Relaxed structures from a DFT study of these cases:
- an O vacancy with 2 Al in place of 2 Hf beside it near the interface of amorphous HfO2 on amorphous In2O3
- an O vacancy near the interface of amorphous HfO2 on amorphous In2O3

They can include metastable forms and reference structures, such as a clean host or a free molecule. Learned potentials proposed many of the starting structures, and made any amorphous part.

A periodic cell (Al2Hf38In52O157), relaxed in r2SCAN:
249
Lattice="11 0 0 0 11 0 0 0 26.2338" pbc="T T T"
O 7.739 3.77 0.017
O 10.899 9.542 0.01
Hf 5.842 5.2 0.119
O 5.866 9.563 0.23
O 0.033 4.651 0.31
O 9.555 7.273 0.277
Hf 7.774 8.319 0.263
In 1.963 5.749 0.41
O 4.16 6.345 0.452
O 1.069 0.834 0.59
In 9.811 0.284 0.657
O 7.649 1.026 0.725
O 2.665 3.727 1.027
O 2.936 9.638 1.203
In 4.487 8.184 1.343
In 5.675 0.378 1.408
In 0.714 3.019 1.462
O 3.74 1.32 1.604
O 8.741 9.562 1.695
O 9.88 2.049 1.895
O 6.688 7.554 1.877
In 10.758 8.332 1.893
O 5.706 4.621 2.034
O 1.536 7.176 2.009
In 7.876 2.899 2.068
In 2.143 0.171 2.486
O 6.059 2.037 2.678
In 4.206 3.133 2.659
O 0.917 4.717 2.935
O 0.292 10.129 3.065
O 8.197 4.706 3.183
O 1.316 1.952 3.315
In 7.487 9.14 3.321
O 5.627 10.196 3.261
In 6.366 6.053 3.447
O 4.332 7.402 3.375
In 10.116 5.386 3.651
In 2.372 6.413 3.73
O 9.959 7.493 3.705
In 10.264 1.467 3.949
O 8.23 1.972 4.07
O 3.485 4.524 4.131
O 2.721 10.55 4.519
In 6.332 0.924 4.581
O 4.316 2.016 4.65
O 7.094 7.61 4.612
In 1.564 3.594 4.671
In 4.278 9.023 4.8
O 10.391 3.436 4.878
O 7.924 10.408 4.943
In 0.828 9.584 5.046
O 2.268 8.018 5.205
In 8.182 3.68 5.352
O 6.34 5.043 5.394
O 1.265 5.589 5.539
O 10.736 0.46 5.691
O 9.187 5.535 5.685
In 8.926 7.565 5.659
In 4.77 3.707 5.816
In 3.23 0.858 6.142
O 6.693 2.418 6.2
O 5.141 10.703 6.171
O 1.859 2.545 6.445
O 10.393 8.878 6.471
O 4.611 7.925 6.617
In 9.016 10.552 6.665
In 10.731 4.878 6.945
In 2.607 6.71 6.939
In 6.003 6.352 7.139
O 4.152 5.195 7.23
O 7.585 7.914 7.23
In 0.345 1.58 7.541
O 4.236 2.326 7.481
O 9.717 3.074 7.551
O 1.908 10.871 7.6
In 5.748 9.334 7.85
In 6.045 1.378 7.872
O 1.523 4.948 8.107
O 7.439 10.774 8.101
O 10.036 6.341 8.315
O 10.158 0.076 8.404
In 2.96 3.586 8.529
O 1.664 7.642 8.518
O 7.278 5.133 8.601
In 0.404 9.264 8.568
O 4.747 10.946 9.007
In 8.265 7.14 9.089
O 5.914 7.638 9.09
O 1.526 2.12 9.375
In 8.752 3.535 9.384
In 2.7 0.299 9.595
O 6.652 2.36 9.628
In 0.684 6.024 9.658
O 9.578 8.829 9.673
In 8.663 10.793 9.993
O 4.058 4.126 10.168
In 6.046 4.442 10.167
O 10.426 4.399 10.236
O 1.408 9.91 10.412
O 9.338 1.795 10.643
In 5.608 0.828 10.866
O 6.661 9.993 10.894
In 0.387 2.775 11.104
In 5.645 7.997 11.128
O 7.9 7.303 11.18
O 3.56 7.402 11.182
O 3.627 1.057 11.351
O 7.802 4.252 11.366
O 0.441 7.107 11.4
O 1.696 4.684 11.521
O 5.71 5.889 11.692
In 9.701 8.242 11.773
In 3.652 5.375 11.902
In 1.999 8.536 11.866
O 9.036 10.238 12.056
In 8.309 2.565 12.447
O 6.719 1.197 12.562
O 1.008 1.53 12.751
In 0.14 5.45 12.79
In 7.575 5.898 12.764
O 10.228 3.603 12.944
In 3.076 2.155 13.048
O 4.501 3.63 13.101
O 5.877 8.605 13.204
In 7.176 10.231 13.167
O 0.294 8.964 13.277
O 9.437 6.764 13.39
O 3.168 8.844 13.615
In 10.309 10.745 13.614
O 9.246 1.468 14.016
O 3.962 6.074 14.049
O 1.667 3.841 14.154
O 7.288 3.469 14.269
Hf 0.194 2.551 14.529
O 3.659 0.833 14.572
O 6.514 6.068 14.594
O 0.755 6.38 14.594
Hf 4.674 7.959 14.727
O 8.919 9.347 14.678
In 2.204 10.256 14.744
Hf 5.438 4.228 14.782
Hf 10.326 7.811 15.148
O 6.898 0.169 15.204
O 0.542 0.472 15.164
Hf 2.424 5.464 15.276
Hf 7.946 2.032 15.606
O 9.73 3.311 15.742
O 0.995 8.802 15.849
O 3.654 3.859 15.861
O 6.473 8.399 15.878
O 9.112 6.147 16.133
O 3.858 9.604 16.08
Hf 4.923 0.494 16.169
O 5.866 2.429 16.189
O 3.329 7.08 16.326
O 1.048 2.404 16.506
O 9.187 0.549 16.609
Hf 7.16 6.656 16.6
Hf 8.014 9.886 16.585
O 5.747 5.192 16.735
O 1.614 4.952 17.03
O 9.54 8.516 17.027
Hf 9.36 4.502 17.299
Hf 2.328 8.508 17.327
Hf 0.101 0.908 17.416
O 3.57 1.047 17.519
O 8.002 2.955 17.477
Hf 2.656 3.166 17.517
O 6.152 10.557 17.618
Hf 6.249 3.796 18.017
O 1.22 10.367 18.048
O 0.916 7.304 18.245
O 7.752 5.335 18.283
O 6.854 7.717 18.377
O 4.406 3.205 18.534
Al 1.177 5.598 18.598
O 10.696 4.604 18.74
O 8.423 10.007 18.782
O 10.046 1.722 18.95
O 1.579 1.899 18.96
Hf 10.207 8.598 19.067
O 3.132 9.066 19.122
Hf 2.875 0.252 19.325
Hf 6.449 9.492 19.29
O 2.294 4.425 19.381
O 5.924 4.556 19.889
O 9.043 7.267 19.87
Hf 0.27 3.121 20.157
Hf 7.064 6.45 20.193
O 4.765 10.473 20.224
Hf 8.937 0.684 20.418
O 5.475 7.955 20.424
O 10.417 10.189 20.36
Hf 4.042 3.766 20.49
O 3.849 1.741 20.688
O 0.349 7.829 20.698
Al 3.954 8.782 20.685
O 7.221 2.074 20.788
O 7.175 10.438 21.009
O 1.987 10.889 21.104
O 8.456 5.159 21.197
O 9.866 2.34 21.336
O 0.145 4.949 21.29
Hf 5.686 0.893 21.584
O 1.53 2.777 21.688
Hf 9.931 6.614 21.772
O 3.2 4.918 21.925
O 6.069 5.695 21.899
O 2.8 8.396 21.946
Hf 0.779 9.404 21.851
Hf 7.194 3.864 22.045
O 7.76 7.678 21.979
O 5.248 3.08 22.247
O 9.141 0.226 22.398
Hf 2.507 1.236 22.729
O 9.959 8.651 22.73
O 4.258 0.106 22.768
Hf 1.343 4.544 22.934
Hf 8.028 9.6 22.89
O 0.663 6.609 23.18
O 0.72 0.656 23.315
Hf 10.111 1.809 23.323
O 6.726 0.476 23.511
O 8.198 2.941 23.527
Hf 6.548 6.867 23.485
Hf 4.392 4.572 23.606
O 6.155 8.938 23.606
O 4.548 6.658 23.733
O 2.892 2.949 23.826
Hf 2.641 7.455 23.847
O 10.843 3.625 23.945
O 9.184 6.33 23.884
O 1.168 9.164 23.865
O 6.459 4.8 24.054
O 2.532 5.394 24.454
Hf 5.002 10.373 24.534
Hf 10.494 7.949 24.688
O 2.968 0.446 24.835
O 8.577 9.144 24.815
O 3.576 8.947 24.909
O 9.271 1.19 25.057
Hf 7.329 1.864 25.096
In 9.439 4.73 25.231
O 4.76 3.798 25.521
O 5.402 1.161 25.587
O 6.848 6.801 25.556
O 1.385 7.521 25.583
Hf 1.866 9.981 25.723
In 3.37 2.231 25.873

A periodic cell (Al2Hf38In52O157), relaxed in r2SCAN:
249
Lattice="11 0 0 0 11 0 0 0 26.2338" pbc="T T T"
O 7.8 3.66 0.013
O 9.577 7.102 0.198
Hf 7.769 8.067 0.172
O 5.832 9.38 0.3
Hf 5.769 5.368 0.355
O 0.021 4.608 0.469
In 1.9 5.669 0.471
O 4.043 6.317 0.522
In 9.848 0.22 0.624
O 1.051 0.824 0.576
O 7.721 0.887 0.752
O 2.744 3.639 1.009
O 2.764 9.658 1.07
In 4.21 8.212 1.312
In 5.735 0.276 1.423
In 0.771 2.911 1.433
O 3.79 1.224 1.615
O 6.73 6.975 1.583
O 8.692 9.326 1.607
In 10.79 8.268 1.831
O 9.906 1.978 1.897
O 1.623 7.204 1.998
In 7.915 2.826 2.082
O 5.643 4.517 2.151
In 2.11 0.126 2.43
O 6.103 1.947 2.676
In 4.203 3.023 2.72
O 1.037 4.739 2.943
O 0.231 10.115 3.04
O 8.256 4.634 3.174
O 1.377 1.933 3.302
O 4.331 7.459 3.32
In 7.57 9.172 3.31
O 5.683 10.134 3.27
In 6.491 5.924 3.472
In 10.173 5.319 3.632
In 2.405 6.386 3.75
O 10.061 7.439 3.69
In 10.306 1.418 3.931
O 8.266 1.929 4.113
O 3.523 4.491 4.186
O 7.189 7.575 4.475
O 2.71 10.525 4.487
In 6.359 0.902 4.6
O 4.351 1.982 4.674
In 1.588 3.584 4.69
O 10.438 3.398 4.795
In 4.285 9.011 4.798
In 0.824 9.543 5.013
O 7.942 10.372 4.959
O 2.285 7.995 5.217
O 6.411 5.017 5.442
In 8.293 3.596 5.455
O 1.288 5.568 5.589
In 8.965 7.522 5.637
O 10.757 0.436 5.692
O 9.254 5.498 5.686
In 4.809 3.696 5.838
In 3.218 0.836 6.137
O 6.705 2.39 6.219
O 5.129 10.674 6.163
O 1.858 2.532 6.458
O 10.402 8.858 6.462
O 4.64 7.899 6.611
In 9.034 10.531 6.675
In 10.766 4.933 7.032
In 2.629 6.705 6.976
In 6.024 6.325 7.172
O 7.598 7.875 7.193
O 4.182 5.179 7.261
In 0.342 1.584 7.545
O 4.227 2.317 7.488
O 9.663 3.099 7.464
O 1.906 10.874 7.611
In 6.033 1.363 7.883
In 5.749 9.321 7.854
O 7.435 10.76 8.086
O 1.568 4.993 8.167
O 10.089 6.437 8.344
O 10.152 0.089 8.407
In 2.976 3.588 8.564
O 7.287 5.144 8.627
O 1.708 7.67 8.562
In 0.399 9.255 8.585
O 4.732 10.934 9.009
In 8.279 7.166 9.101
O 5.94 7.645 9.112
O 1.511 2.143 9.393
In 8.715 3.507 9.363
In 2.683 0.323 9.595
O 6.634 2.378 9.62
In 0.715 6.053 9.741
O 9.576 8.857 9.702
In 8.653 10.812 10.009
O 10.451 4.366 10.066
O 4.039 4.168 10.221
In 6.03 4.474 10.198
O 1.372 9.96 10.429
O 9.322 1.817 10.656
In 5.601 0.807 10.857
O 6.689 10 10.871
In 0.351 2.855 11.137
O 7.915 7.313 11.198
In 5.665 8.008 11.165
O 3.62 1.083 11.344
O 7.815 4.268 11.34
O 3.555 7.447 11.285
O 0.455 7.16 11.473
O 1.665 4.733 11.582
O 5.718 5.903 11.747
In 9.685 8.289 11.823
In 1.982 8.624 11.898
In 3.641 5.43 11.981
O 9.041 10.313 12.073
O 6.706 1.211 12.528
In 8.27 2.596 12.464
O 0.979 1.639 12.83
In 7.646 5.885 12.764
O 10.2 3.695 12.925
In 3.057 2.198 13.015
In 0.205 5.524 12.973
O 4.396 3.722 13.172
O 5.81 8.679 13.195
In 7.161 10.272 13.215
O 0.203 9.054 13.328
O 9.474 6.819 13.439
O 3.11 9.129 13.583
In 10.331 10.92 13.572
O 9.24 1.615 14.086
O 7.167 3.485 14.225
O 3.954 6.142 14.191
O 1.515 4.048 14.314
O 3.644 1.055 14.646
Hf 0.105 2.707 14.644
O 6.681 6.026 14.61
O 8.776 9.441 14.643
Hf 4.506 8.152 14.736
Hf 5.37 4.333 14.844
O 0.771 6.512 14.761
In 2.232 10.486 14.86
O 6.882 0.394 15.195
O 0.495 0.609 15.231
Hf 10.442 8.043 15.153
Hf 2.418 5.574 15.531
Hf 7.913 2.236 15.68
O 9.645 3.667 15.732
O 6.205 8.49 15.812
O 1.18 8.907 15.76
O 3.541 3.909 15.984
O 3.854 9.798 16.127
Hf 4.892 0.665 16.26
O 5.862 2.652 16.316
O 9.152 6.547 16.311
O 3.344 7.249 16.381
Hf 7.083 6.856 16.477
Hf 8.048 10.095 16.509
O 9.142 0.841 16.654
O 0.853 2.533 16.693
O 5.636 5.382 16.742
O 9.97 9.29 16.867
Hf 9.326 4.785 17.356
O 1.731 5.187 17.407
Hf 2.246 8.558 17.432
Hf 0.095 0.845 17.47
O 6.252 10.783 17.543
O 7.993 3.256 17.561
O 3.653 1.203 17.693
Hf 2.519 3.256 17.714
O 7.731 8.388 17.8
Hf 6.177 4.012 18.048
O 1.536 10.479 17.95
O 0.638 7.441 18.055
O 7.555 5.646 18.287
O 4.325 3.486 18.628
Hf 9.886 8.541 18.776
O 10.58 4.665 18.873
O 8.518 10.359 18.857
Al 0.997 5.841 19.027
O 10.11 1.623 19.104
O 1.57 1.835 19.075
Hf 6.551 9.669 19.141
O 3.073 8.797 19.346
Hf 2.902 0.169 19.44
O 5.649 7.9 19.381
O 2.062 4.285 19.669
O 8.96 7.208 19.913
O 4.892 10.633 19.972
O 6.021 4.496 20.137
O 10.675 9.715 20.135
Hf 0.219 3.051 20.235
Hf 7.032 6.434 20.251
Hf 8.893 0.642 20.433
O 0.564 7.034 20.482
O 7.172 1.796 20.586
Hf 4.056 3.637 20.607
Al 4.181 7.965 20.584
O 3.659 1.676 20.833
O 7.167 10.235 21.067
O 8.349 5.103 21.199
O 1.93 10.681 21.228
O 9.534 2.464 21.394
O 0.021 4.672 21.523
O 5.321 6.838 21.458
Hf 0.981 8.848 21.533
Hf 5.62 0.735 21.593
Hf 9.92 6.39 21.745
Hf 7.435 3.481 21.861
O 2.924 7.993 21.876
O 1.103 2.399 22.006
O 3.179 4.685 22.044
O 7.75 7.538 22.012
O 5.37 2.808 22.202
O 9.356 0.055 22.314
O 10.086 8.405 22.499
Hf 2.432 0.968 22.849
Hf 8.113 9.477 22.837
O 4.249 10.872 22.753
Hf 1.306 4.355 23.097
O 6.401 4.833 23.1
O 0.798 6.47 23.134
Hf 10.215 1.732 23.322
Hf 6.333 6.852 23.337
O 6.775 0.366 23.499
O 8.204 2.84 23.579
O 6.203 8.872 23.65
Hf 4.432 4.337 23.669
O 1.232 9.019 23.663
O 2.987 2.758 23.838
O 0.785 0.564 23.893
O 9.396 6.165 23.855
Hf 2.643 7.274 23.879
O 4.498 6.385 23.954
O 10.833 3.5 24.172
O 2.492 5.184 24.582
Hf 10.535 7.806 24.569
Hf 5.027 10.273 24.559
O 8.659 8.929 24.714
O 3.132 0.372 24.877
O 3.554 8.854 24.884
O 9.288 1.04 25
Hf 7.394 1.76 25.114
O 6.91 6.54 25.315
In 9.443 4.717 25.368
O 5.055 3.79 25.512
O 1.346 7.424 25.548
Hf 1.769 10.001 25.496
O 5.478 1.057 25.619
In 3.528 2.178 25.901
O 10.883 9.468 26.199

A periodic cell (Al2Hf38In52O157), relaxed in r2SCAN:
249
Lattice="11 0 0 0 11 0 0 0 26.2338" pbc="T T T"
Hf 5.531 5.454 0.235
O 5.782 9.436 0.222
O 0.021 4.631 0.308
O 9.611 7.229 0.326
Hf 7.679 8.054 0.343
O 1.038 0.819 0.543
In 9.84 0.336 0.6
In 1.777 5.795 0.637
O 7.728 0.75 0.711
O 3.814 6.374 0.739
O 2.697 3.681 0.932
O 2.766 9.668 1.169
In 5.689 0.3 1.345
In 0.75 2.968 1.38
In 4.292 8.261 1.436
O 3.751 1.276 1.538
O 6.326 7.226 1.636
O 8.631 9.27 1.726
O 9.885 2.057 1.877
In 10.683 8.377 1.925
In 7.877 2.913 2.053
O 5.615 4.522 2.056
O 1.463 7.321 2.154
In 2.119 0.19 2.458
O 6.093 1.952 2.595
In 4.176 3.063 2.639
O 0.986 4.782 2.856
O 8.24 4.793 2.984
O 0.167 10.235 3.053
O 5.573 10.155 3.219
O 1.348 1.985 3.257
In 6.405 5.927 3.42
In 7.431 9.196 3.379
O 4.247 7.477 3.454
In 10.132 5.361 3.62
In 2.353 6.456 3.807
O 10.066 7.485 3.802
In 10.268 1.448 3.894
O 8.229 2.032 4.074
O 3.488 4.506 4.141
In 6.315 0.957 4.537
O 7.156 7.536 4.475
O 2.648 10.559 4.484
O 4.33 1.998 4.612
In 1.564 3.615 4.635
O 10.42 3.439 4.75
In 4.203 9.046 4.864
In 0.762 9.579 5.022
O 7.87 10.457 4.951
O 2.221 8.059 5.316
O 6.393 4.994 5.392
In 8.284 3.583 5.523
O 1.273 5.583 5.557
In 8.945 7.518 5.643
O 10.689 0.475 5.674
O 9.212 5.486 5.686
In 4.771 3.706 5.791
In 3.19 0.866 6.105
O 5.088 10.679 6.138
O 6.673 2.38 6.198
O 1.822 2.547 6.408
O 10.354 8.893 6.484
O 4.619 7.894 6.644
In 8.99 10.556 6.67
In 10.756 4.927 7.005
In 2.623 6.715 7.001
In 6.024 6.313 7.13
O 4.175 5.177 7.235
O 7.583 7.878 7.178
O 4.204 2.314 7.444
O 9.63 3.088 7.417
In 0.331 1.571 7.517
O 1.882 10.87 7.561
In 6.004 1.34 7.84
In 5.749 9.307 7.846
O 1.564 4.984 8.125
O 7.415 10.748 8.084
O 10.077 6.422 8.327
O 10.136 0.09 8.402
In 2.968 3.58 8.536
O 7.29 5.123 8.582
O 1.675 7.652 8.579
In 0.369 9.242 8.564
O 4.733 10.913 8.968
In 8.271 7.149 9.091
O 5.973 7.621 9.092
O 1.519 2.12 9.345
In 8.708 3.464 9.34
In 2.682 0.29 9.543
O 6.642 2.365 9.567
In 0.704 6.015 9.721
O 9.567 8.844 9.71
O 10.464 4.297 10
In 8.659 10.779 10.024
O 4.061 4.104 10.189
In 6.049 4.454 10.162
O 1.389 9.924 10.387
O 9.315 1.771 10.635
In 5.62 0.817 10.807
O 6.683 9.997 10.856
In 0.381 2.809 11.099
O 3.574 7.377 11.128
In 5.665 7.973 11.122
O 7.925 7.282 11.191
O 3.642 1.045 11.267
O 7.826 4.251 11.324
O 1.661 4.743 11.5
O 0.428 7.129 11.452
O 5.725 5.872 11.705
In 9.695 8.251 11.838
In 2.017 8.54 11.806
In 3.654 5.376 11.92
O 9.017 10.229 12.133
In 8.312 2.575 12.437
O 6.702 1.224 12.504
O 1.063 1.633 12.761
In 7.612 5.876 12.771
O 10.234 3.636 12.874
In 0.188 5.484 12.922
In 3.118 2.118 12.965
O 4.463 3.641 13.13
O 5.896 8.609 13.155
In 7.128 10.273 13.167
O 0.368 9.063 13.344
O 9.463 6.786 13.446
O 3.184 8.829 13.528
In 10.231 10.736 13.755
O 9.286 1.531 14.022
O 3.964 6.086 14.048
O 7.264 3.448 14.227
O 1.573 3.986 14.208
O 3.639 0.791 14.463
Hf 0.198 2.591 14.549
O 6.547 6.018 14.595
O 0.798 6.482 14.679
Hf 4.677 7.988 14.683
In 2.149 10.205 14.653
Hf 5.444 4.215 14.818
O 8.956 9.333 14.792
O 6.959 0.23 15.147
O 0.578 0.51 15.207
Hf 2.454 5.512 15.335
Hf 10.379 7.888 15.279
Hf 7.97 2.079 15.616
O 9.703 3.473 15.642
O 6.488 8.392 15.776
O 3.633 3.851 15.887
O 3.85 9.621 15.934
O 1.083 8.809 15.959
Hf 4.854 0.585 16.106
O 5.89 2.457 16.201
O 9.169 6.311 16.212
O 3.465 7.092 16.35
O 9.206 0.604 16.628
O 0.929 2.471 16.593
Hf 7.147 6.689 16.573
Hf 7.935 9.933 16.66
O 5.786 5.169 16.77
O 1.654 5.003 17.089
O 9.646 8.737 17.213
Hf 9.424 4.578 17.273
Hf 2.591 8.601 17.348
O 5.99 10.474 17.331
O 3.422 1.134 17.392
Hf 0.124 0.867 17.478
Hf 2.659 3.137 17.55
O 8.055 3.056 17.453
Hf 6.316 3.842 18.125
O 1.302 10.295 18.161
O 7.817 5.413 18.274
O 6.951 7.888 18.27
O 1.223 7.347 18.477
O 4.457 3.215 18.591
Al 1.257 5.599 18.672
O 10.719 4.67 18.767
O 3.74 9.405 18.779
O 7.955 10.437 18.78
O 10.013 1.793 18.962
O 1.513 1.878 19.011
Hf 10.585 8.562 19.07
Hf 6.003 9.669 19.201
Hf 2.866 0.258 19.367
O 2.283 4.367 19.437
O 4.915 0.333 19.703
O 9.256 7.297 19.794
O 5.935 4.869 19.898
Hf 7.238 6.65 20.046
O 10.337 10.301 20.032
Hf 8.728 0.693 20.183
Hf 0.179 3.161 20.186
O 7.124 2.165 20.318
O 5.67 8.043 20.372
Hf 4.092 3.95 20.487
O 3.562 1.981 20.917
O 0.35 8.119 20.996
O 6.939 10.561 21.127
O 8.44 5.295 21.165
O 1.989 10.807 21.169
Hf 5.544 1.186 21.338
O 9.515 2.651 21.283
O 0.209 5.032 21.307
Hf 7.542 3.664 21.826
Hf 10.002 6.695 21.793
O 1.084 2.644 21.931
O 7.85 7.63 21.923
Al 4.932 7.81 21.933
O 5.433 3.233 22.037
O 3.138 4.83 21.962
Hf 0.236 9.929 21.988
O 9.331 0.1 22.14
O 5.566 6.177 22.174
O 3.264 7.891 22.207
Hf 2.522 1.224 22.731
O 4.467 0.294 22.759
Hf 7.867 9.594 22.814
Hf 1.322 4.543 23.033
O 9.818 8.753 22.967
Hf 10.109 1.905 23.209
O 7.991 2.319 23.249
O 5.827 8.773 23.168
O 0.662 0.563 23.343
O 0.606 6.558 23.323
O 6.965 4.65 23.538
Hf 4.584 4.707 23.541
Hf 7.036 6.649 23.677
O 2.928 2.95 23.791
O 9.207 6.279 23.839
O 1.157 9.102 23.804
O 10.636 3.712 23.95
Hf 2.525 7.471 23.944
O 6.982 10.92 24.034
O 2.685 5.452 24.37
Hf 4.995 10.277 24.493
O 5.13 6.402 24.608
O 2.983 0.416 24.749
Hf 10.473 7.855 24.743
O 7.979 8.479 24.656
O 9.423 1.2 24.975
O 3.528 8.918 24.985
Hf 7.404 1.689 25.121
O 4.991 3.852 25.386
In 9.284 4.804 25.406
O 5.4 1.124 25.55
Hf 1.773 10.034 25.647
O 1.271 7.526 25.706
In 3.538 2.277 25.774
O 7.368 6.14 25.784
O 10.74 9.577 26.117
O 7.908 3.422 26.189

A periodic cell (Al2Hf38In52O157), relaxed in r2SCAN:
249
Lattice="11 0 0 0 11 0 0 0 26.2338" pbc="T T T"
O 10.879 9.637 0.029
Hf 5.309 5.491 0.157
O 5.818 9.559 0.19
O 1.353 1.025 0.306
Hf 7.695 8.236 0.328
O 9.523 7.338 0.357
In 9.597 0.218 0.521
O 10.857 4.618 0.469
O 7.606 0.943 0.614
O 3.733 6.574 0.625
In 1.653 5.784 0.85
O 2.637 3.771 1.016
O 2.828 9.768 1.2
In 0.717 2.903 1.307
In 5.684 0.451 1.353
In 4.369 8.373 1.496
O 3.774 1.372 1.588
O 8.662 9.546 1.714
O 9.909 1.898 1.76
O 6.504 7.623 1.921
In 7.947 2.919 1.98
O 5.516 4.805 2.015
In 10.668 8.511 1.987
O 1.431 7.455 2.238
In 2.192 0.25 2.515
O 6.09 2.161 2.573
In 4.184 3.206 2.632
O 1.007 4.938 2.889
O 8.194 4.765 3.032
O 0.247 10.319 3.149
O 1.336 2.04 3.212
O 5.613 10.278 3.188
In 6.451 6.026 3.442
In 7.413 9.152 3.364
O 4.22 7.566 3.472
In 10.097 5.425 3.554
O 9.798 7.529 3.678
In 10.285 1.392 3.831
In 2.335 6.565 3.882
O 8.264 1.998 3.973
O 3.476 4.581 4.162
In 6.354 0.998 4.488
O 2.738 10.62 4.497
O 4.362 2.067 4.588
O 10.398 3.456 4.6
In 1.535 3.681 4.616
O 7.04 7.609 4.653
In 4.268 9.093 4.924
O 7.908 10.454 4.925
In 0.876 9.738 5.174
In 8.327 3.614 5.409
O 6.426 5.024 5.386
O 2.259 8.138 5.4
O 1.272 5.645 5.59
O 10.688 0.551 5.689
O 9.263 5.535 5.657
In 8.932 7.569 5.656
In 4.792 3.768 5.772
In 3.254 0.953 6.092
O 6.745 2.403 6.139
O 5.153 10.74 6.133
O 1.842 2.604 6.378
O 10.377 8.924 6.471
O 4.656 7.949 6.7
In 9.001 10.589 6.657
In 10.764 4.999 7.04
In 6.076 6.361 7.111
In 2.661 6.752 7.051
O 4.217 5.229 7.237
O 7.632 7.93 7.248
O 4.257 2.379 7.423
O 9.668 3.135 7.369
In 0.351 1.618 7.503
O 1.907 10.898 7.455
In 6.053 1.373 7.778
In 5.808 9.331 7.898
O 1.597 5.021 8.137
O 7.453 10.787 8.104
O 10.172 0.101 8.393
O 10.108 6.49 8.365
In 3.001 3.614 8.528
O 7.323 5.162 8.578
O 1.694 7.674 8.616
In 0.337 9.218 8.575
O 4.761 10.961 8.915
In 8.284 7.163 9.149
O 6.004 7.631 9.137
O 1.557 2.134 9.308
In 8.718 3.475 9.301
In 2.702 0.292 9.469
O 6.67 2.41 9.515
In 0.736 6.024 9.753
O 9.57 8.868 9.755
O 10.493 4.288 9.933
In 8.691 10.805 10.031
O 4.097 4.113 10.187
In 6.079 4.503 10.16
O 1.43 9.934 10.319
O 9.328 1.792 10.614
In 5.635 0.87 10.743
O 6.658 10.02 10.855
In 0.403 2.834 11.075
O 3.591 7.357 11.101
O 3.655 1.019 11.214
In 5.675 7.971 11.164
O 7.856 4.295 11.307
O 7.943 7.295 11.251
O 1.666 4.763 11.48
O 0.43 7.138 11.48
O 5.738 5.871 11.752
In 2.056 8.557 11.759
In 3.662 5.362 11.926
In 9.715 8.273 11.886
O 8.998 10.241 12.153
In 8.324 2.611 12.41
O 6.692 1.287 12.456
O 1.095 1.699 12.728
In 7.617 5.884 12.834
In 3.157 2.057 12.931
O 10.229 3.664 12.855
In 0.211 5.497 12.946
O 4.454 3.615 13.106
In 7.083 10.323 13.098
O 5.942 8.601 13.204
O 0.514 9.23 13.185
O 9.478 6.793 13.5
O 3.236 8.713 13.53
In 10.23 10.726 13.781
O 9.287 1.54 13.979
O 3.989 6.027 14.072
O 7.272 3.495 14.214
O 1.524 4.042 14.208
O 3.671 0.707 14.4
Hf 0.195 2.603 14.521
In 2.155 10.134 14.58
O 6.511 6.06 14.657
O 0.805 6.512 14.705
Hf 4.716 7.939 14.718
Hf 5.415 4.222 14.795
O 9.043 9.284 14.794
O 6.967 0.201 15.095
O 0.623 0.532 15.149
Hf 2.449 5.518 15.351
Hf 10.314 7.789 15.373
Hf 7.961 2.066 15.572
O 9.68 3.422 15.669
O 3.619 3.824 15.851
O 6.564 8.373 15.901
O 1.013 8.845 15.925
O 3.866 9.585 15.922
Hf 4.866 0.511 16.074
O 5.874 2.43 16.142
O 9.122 6.201 16.268
O 3.429 7.096 16.348
O 9.241 0.564 16.541
O 0.949 2.478 16.556
Hf 7.974 9.935 16.625
Hf 7.112 6.634 16.703
O 5.732 5.123 16.784
O 1.692 4.986 17.113
O 9.55 8.585 17.22
O 3.433 1.077 17.335
Hf 9.368 4.481 17.336
Hf 2.495 8.591 17.341
Hf 0.168 0.829 17.386
O 6.069 10.517 17.365
O 8.016 2.925 17.474
Hf 2.652 3.126 17.517
Hf 6.269 3.744 18.071
O 1.282 10.293 18.15
O 7.757 5.291 18.324
O 1.093 7.325 18.379
O 6.65 7.645 18.477
O 4.417 3.091 18.585
Al 1.239 5.583 18.685
O 3.726 9.375 18.724
O 10.729 4.59 18.767
O 8.109 10.212 18.758
O 10.072 1.62 18.899
O 1.593 1.864 18.983
Hf 10.387 8.498 19.137
Hf 6.058 9.565 19.207
Hf 2.975 0.238 19.299
O 2.304 4.358 19.454
O 5.013 0.233 19.769
O 5.942 4.54 19.95
O 9.069 7.286 19.915
Hf 0.228 3.038 20.143
Hf 8.825 0.558 20.268
Hf 6.998 6.567 20.289
O 10.382 10.086 20.349
Hf 4.046 3.747 20.502
O 5.455 8.169 20.643
O 7.189 1.999 20.652
O 3.599 1.788 20.945
O 0.422 7.744 20.852
O 7.015 10.322 21.03
O 2.067 10.646 21.051
O 9.715 2.323 21.206
O 8.402 5.208 21.24
O 0.121 4.893 21.329
Hf 5.684 0.921 21.521
Hf 9.919 6.577 21.816
O 1.175 2.566 21.907
Hf 7.219 3.792 21.942
O 3.142 4.755 21.972
O 5.902 5.802 21.954
O 7.787 7.614 22.042
Al 4.569 8.737 22.049
Hf 0.802 9.344 21.988
O 5.299 2.993 22.209
O 9.068 0.156 22.276
O 2.964 8.107 22.369
O 4.34 10.56 22.474
Hf 2.484 1.087 22.636
O 9.942 8.645 22.822
Hf 7.958 9.576 22.829
Hf 1.279 4.466 23.001
Hf 10.149 1.735 23.128
O 0.686 0.345 23.187
O 8.203 2.698 23.315
O 0.502 6.463 23.358
O 5.848 8.682 23.389
O 6.663 0.273 23.536
Hf 4.423 4.445 23.594
Hf 6.763 6.632 23.604
O 2.939 2.788 23.789
O 6.636 4.565 23.854
O 9.02 6.273 23.949
O 10.772 3.518 24.022
O 1.167 8.976 24.007
Hf 2.637 7.279 24.214
O 4.715 6.368 24.288
O 2.519 5.232 24.451
O 3.093 0.323 24.575
Hf 4.985 10.311 24.569
Hf 10.44 7.854 24.755
O 8.279 8.969 24.777
O 9.263 1.075 24.888
Hf 7.338 1.845 24.987
O 3.546 8.892 25.11
In 9.395 4.63 25.232
O 5.357 1.167 25.51
O 4.769 3.813 25.531
O 6.875 6.586 25.723
O 1.199 7.326 25.742
Hf 1.839 10.093 25.672
In 3.322 2.199 25.836
O 7.89 3.525 26.149
